Relaxed surfaces of Al3N7Ti8 (R-3m)

Miller indices refer to the conventional cell with roughly a = 3.0 Å, c = 77.2 Å. A slab's termination, or an adsorbate's site, needn't be the most stable one. Unless it was free, the lattice is the bulk crystal's, which may come from another functional.

A (01-18) slab (15 Al, 35 N and 40 Ti atoms), relaxed in r2SCAN:
90
Lattice="2.9655 0 0 0 26.6836 0 0 0 31.4538" pbc="T T F"
Ti 0 7.128 7.56
N 1.483 8.083 8.426
Al 0 4.391 8.519
Ti 1.483 2.067 8.869
N 0 0.735 9.218
Ti 0 8.886 9.702
Ti 1.483 6.419 9.826
Ti 1.483 26.142 9.912
N 0 24.675 10.375
N 1.483 9.949 10.708
Al 1.483 3.885 10.987
N 0 7.337 10.983
Al 1.483 23.439 10.974
Ti 0 1.535 11.249
N 0 22.129 11.357
N 1.483 0.198 11.784
Ti 0 10.802 11.894
Ti 1.483 20.695 11.893
Ti 1.483 8.274 12.117
N 0 19.288 12.132
Ti 0 25.553 12.348
Ti 0 5.819 12.382
Ti 1.483 18.019 12.733
N 1.483 24.071 12.838
N 1.483 11.898 12.87
Al 0 15.578 13.031
N 0 9.314 13.218
Al 0 22.773 13.313
Al 0 3.257 13.499
N 1.483 6.7 13.505
Ti 1.483 0.911 13.74
N 1.483 21.433 13.774
Ti 0 12.817 13.926
Ti 0 19.924 14.225
N 0 26.259 14.285
Ti 1.483 10.345 14.369
Ti 0 7.701 14.603
N 1.483 18.549 14.686
Ti 1.483 24.886 14.818
Ti 1.483 5.186 14.931
Ti 0 17.225 15.245
N 0 23.372 15.236
N 0 11.354 15.429
Al 1.483 14.822 15.387
N 1.483 8.728 15.727
Al 1.483 22.069 15.727
N 0 6.101 16.025
Al 1.483 2.633 16.067
Ti 0 0.23 16.209
N 0 20.767 16.218
Ti 1.483 12.269 16.523
Ti 1.483 19.253 16.635
N 1.483 25.59 16.767
Ti 0 9.754 16.851
Ti 1.483 7.11 17.085
N 0 17.88 17.169
Ti 0 24.215 17.229
Ti 0 4.639 17.528
Ti 1.483 16.544 17.714
N 1.483 22.706 17.68
N 1.483 10.755 17.949
Al 0 14.198 17.955
Al 0 21.366 18.141
N 0 8.141 18.236
Al 0 1.878 18.422
N 1.483 5.557 18.583
N 1.483 20.068 18.615
Ti 1.483 26.12 18.721
Ti 0 11.636 19.072
Ti 0 18.586 19.106
Ti 1.483 9.181 19.336
N 0 24.851 19.321
Ti 0 6.653 19.56
Ti 1.483 23.443 19.561
N 1.483 17.257 19.67
N 0 22.009 20.097
Ti 0 15.92 20.205
N 0 10.118 20.471
Al 1.483 13.571 20.467
Al 1.483 20.7 20.48
N 1.483 7.506 20.746
N 0 19.464 21.079
Ti 1.483 17.997 21.542
Ti 1.483 11.036 21.628
Ti 0 8.569 21.752
N 0 16.721 22.236
Ti 1.483 15.388 22.585
Al 0 13.064 22.935
N 1.483 9.372 23.028
Ti 0 10.328 23.894

A (01-15) slab (15 Al, 35 N and 40 Ti atoms), relaxed in r2SCAN with the first 63 atoms held:
90
Lattice="2.9655 0 0 1.4828 26.1425 0 0 0 32.2997" pbc="T T F"
Ti 2.966 0.174 11.667
N 2.966 10.758 11.688
Ti 2.966 21.343 11.709
N 1.483 8.183 12.129
N 2.966 24.873 12.295
Al 2.966 4.693 12.417
N 1.483 20.036 12.36
Ti 1.483 11.866 12.74
Ti 1.483 2.341 12.895
Ti 2.966 18.756 13.016
Al 1.483 23.619 12.955
Ti 2.966 9.231 13.17
N 2.966 1.06 13.55
Al 1.483 16.404 13.493
Ti 1.483 6.762 13.628
N 2.966 22.366 13.615
N 2.966 12.913 13.782
N 1.483 10.338 14.222
Ti 1.483 20.922 14.243
Ti 2.966 25.896 14.201
N 2.966 7.762 14.662
Ti 1.483 13.914 14.815
N 1.483 24.453 14.829
N 2.966 19.616 14.894
Al 1.483 4.272 14.951
Ti 2.966 11.445 15.273
Ti 2.966 1.92 15.428
Ti 1.483 18.335 15.549
Al 2.966 23.199 15.489
Ti 1.483 8.81 15.704
Al 2.966 15.983 16.027
N 1.483 0.64 16.083
N 1.483 21.945 16.148
Ti 2.966 6.342 16.162
N 1.483 12.493 16.315
Ti 1.483 25.476 16.734
N 2.966 9.917 16.755
Ti 2.966 20.502 16.777
N 1.483 7.342 17.196
Ti 2.966 13.493 17.349
N 1.483 19.195 17.428
N 2.966 24.032 17.363
Al 2.966 3.852 17.484
Ti 1.483 11.024 17.807
Ti 1.483 1.5 17.962
Al 1.483 22.778 18.022
Ti 2.966 17.914 18.083
Ti 2.966 8.39 18.238
N 2.966 0.219 18.617
Al 1.483 15.563 18.56
Ti 1.483 5.921 18.696
N 2.966 21.525 18.682
N 2.966 12.072 18.849
N 1.483 9.497 19.289
Ti 1.483 20.081 19.31
Ti 2.966 25.055 19.268
N 2.966 6.921 19.729
Ti 1.483 13.073 19.883
N 1.483 23.612 19.896
N 2.966 18.775 19.961
Ti 2.966 10.604 20.341
Ti 1.483 17.494 20.616
Al 2.966 22.358 20.556
Al 2.966 5.469 7.551
Ti 1.483 3.087 7.966
N 2.966 1.768 8.404
Ti 1.483 7.598 8.706
Ti 1.483 0.542 9.207
N 2.966 8.686 9.541
N 1.483 25.234 9.81
Al 1.483 5.087 9.938
Ti 2.966 2.745 10.351
Al 2.966 24.048 10.532
Ti 1.483 9.612 10.72
N 1.483 1.455 11.005
Ti 2.966 7.168 11.085
N 1.483 22.742 11.058
Ti 1.483 8.081 20.686
Al 2.966 15.141 21.089
N 1.483 21.163 21.218
N 1.483 11.642 21.383
N 2.966 9.019 21.83
Ti 2.966 19.689 21.773
Ti 2.966 12.663 22.458
N 1.483 18.467 22.567
Ti 1.483 10.177 22.765
Ti 2.966 17.158 23.025
Al 1.483 14.834 23.567
N 2.966 11.088 23.967
Ti 1.483 12.124 24.749

A (0 1 -1 11) slab (15 Al, 35 N and 40 Ti atoms), relaxed in r2SCAN with the first 43 atoms held:
90
Lattice="2.9655 0 0 1.4828 27.4552 0 0 0 29.2487" pbc="T T F"
N 1.483 22.643 11.795
Ti 1.483 3.716 12.175
Ti 2.966 6.227 12.18
Ti 1.483 8.896 12.243
Ti 2.966 11.407 12.249
Al 2.966 21.289 12.212
N 1.483 19.935 12.629
Al 1.483 1.025 13.015
Ti 2.966 18.4 12.98
Ti 1.483 26.081 13.05
N 2.966 4.508 13.376
N 1.483 7.121 13.418
N 1.483 16.996 13.379
N 2.966 9.733 13.461
N 2.966 24.701 13.458
Al 1.483 13.217 13.821
Ti 2.966 15.617 13.786
Ti 1.483 23.297 13.856
N 2.966 21.762 14.207
Ti 2.966 2.835 14.587
Ti 1.483 5.346 14.593
Al 1.483 20.408 14.624
Ti 2.966 8.015 14.656
Ti 1.483 10.526 14.661
N 2.966 19.054 15.041
Al 2.966 0.144 15.427
Ti 1.483 17.519 15.392
Ti 2.966 25.2 15.463
N 1.483 3.628 15.788
N 2.966 6.24 15.831
N 2.966 16.115 15.791
N 1.483 8.853 15.873
N 1.483 23.82 15.87
Al 2.966 12.336 16.234
Ti 1.483 14.736 16.199
Ti 2.966 22.416 16.269
N 1.483 20.881 16.62
Ti 1.483 1.954 17
Ti 2.966 4.465 17.005
Al 2.966 19.527 17.037
Ti 1.483 7.134 17.068
Ti 2.966 9.645 17.074
N 1.483 18.173 17.454
Ti 1.483 5.426 7.532
Al 1.483 2.609 8.249
Ti 2.966 0.239 8.329
N 2.966 6.319 8.476
N 2.966 26.324 8.535
Ti 1.483 24.977 9.098
N 2.966 23.453 9.421
Ti 2.966 4.546 9.732
Ti 1.483 7.071 9.74
Al 1.483 22.156 9.919
Ti 2.966 9.731 10
N 2.966 20.802 10.228
Al 2.966 1.879 10.62
Ti 2.966 26.938 10.627
Ti 1.483 19.33 10.685
N 2.966 17.913 10.845
N 1.483 5.393 10.948
N 2.966 8.014 10.979
N 1.483 10.649 10.992
N 1.483 25.549 11.029
Ti 1.483 16.611 11.368
Al 2.966 14.167 11.485
Ti 2.966 24.166 11.456
Ti 2.966 16.652 17.793
Al 2.966 26.649 17.762
Ti 1.483 24.207 17.879
N 2.966 2.708 18.151
N 1.483 15.269 18.218
N 1.483 5.335 18.269
N 2.966 7.942 18.301
N 2.966 22.905 18.4
Al 1.483 11.482 18.622
Ti 2.966 13.881 18.619
Ti 1.483 21.488 18.564
N 2.966 20.015 19.021
Al 1.483 18.661 19.33
Ti 1.483 3.704 19.412
Ti 1.483 8.81 19.48
Ti 2.966 6.163 19.635
N 2.966 17.364 19.827
Ti 1.483 15.839 20.15
N 2.966 4.362 20.408
N 2.966 14.491 20.71
N 1.483 7.092 20.796
Ti 1.483 13.119 20.913
Al 2.966 10.747 20.975
Ti 2.966 7.984 21.712

A (0001) slab (3 Al, 7 N and 8 Ti atoms), relaxed in r2SCAN with the first 11 atoms held:
18
Lattice="2.9655 0 0 -1.4828 2.5682 0 0 0 38.2478" pbc="T T F"
Ti 0 0 11.95
N 0 1.712 13.214
Ti 1.483 0.856 14.479
N 0 0 15.683
Ti 0 1.712 16.839
Al 1.483 0.856 19.079
Ti 0 1.712 21.321
N 0 0 22.477
Ti 1.483 0.856 23.659
N 0 1.712 24.981
Al 0 0 26.109
Al 0 0 7.347
Ti 0 1.712 9.584
N 1.483 0.856 10.743
N 1.483 0.856 27.23
Ti 0 1.712 28.557
N 0 0 29.741
Ti 1.483 0.856 30.875
